Relaxed structures: MgSe/MgS on CdS0.965Se0.035(001)

Each layer is strained to the substrate's lattice, and an alloy is one quasirandom cell.

Bulk MgSe, strained in its (001) plane (MgSe), relaxed in r2SCAN+rVV10:
{"group": "I-4m2", "cell": {"a": 4.152, "c": 6.021}, "sites": [["Mg", "2d", 0, 0.5, 0.75], ["Se", "2b", 0, 0, 0.5]]}

A superlattice of the two layers (12 Mg, 6 S and 6 Se atoms), relaxed in r2SCAN:
24
Lattice="4.1521 0 0 0 4.1521 0 0 0 33.9469" pbc="T T T"
Mg 0 0 0.73
Se 2.076 0 2.228
Mg 2.076 2.076 3.731
Se 0 2.076 5.237
Mg 0 0 6.742
Se 2.076 0 8.246
Mg 2.076 2.076 9.75
Se 0 2.076 11.253
Mg 0 0 12.754
Se 2.076 0 14.256
Mg 2.076 2.076 15.757
Se 0 2.076 17.254
Mg 0 0 18.749
S 2.076 0 20.083
Mg 2.076 2.076 21.407
S 0 2.076 22.729
Mg 0 0 24.052
S 2.076 0 25.376
Mg 2.076 2.076 26.7
S 0 2.076 28.025
Mg 0 0 29.352
S 2.076 0 30.678
Mg 2.076 2.076 32.006
S 0 2.076 33.338
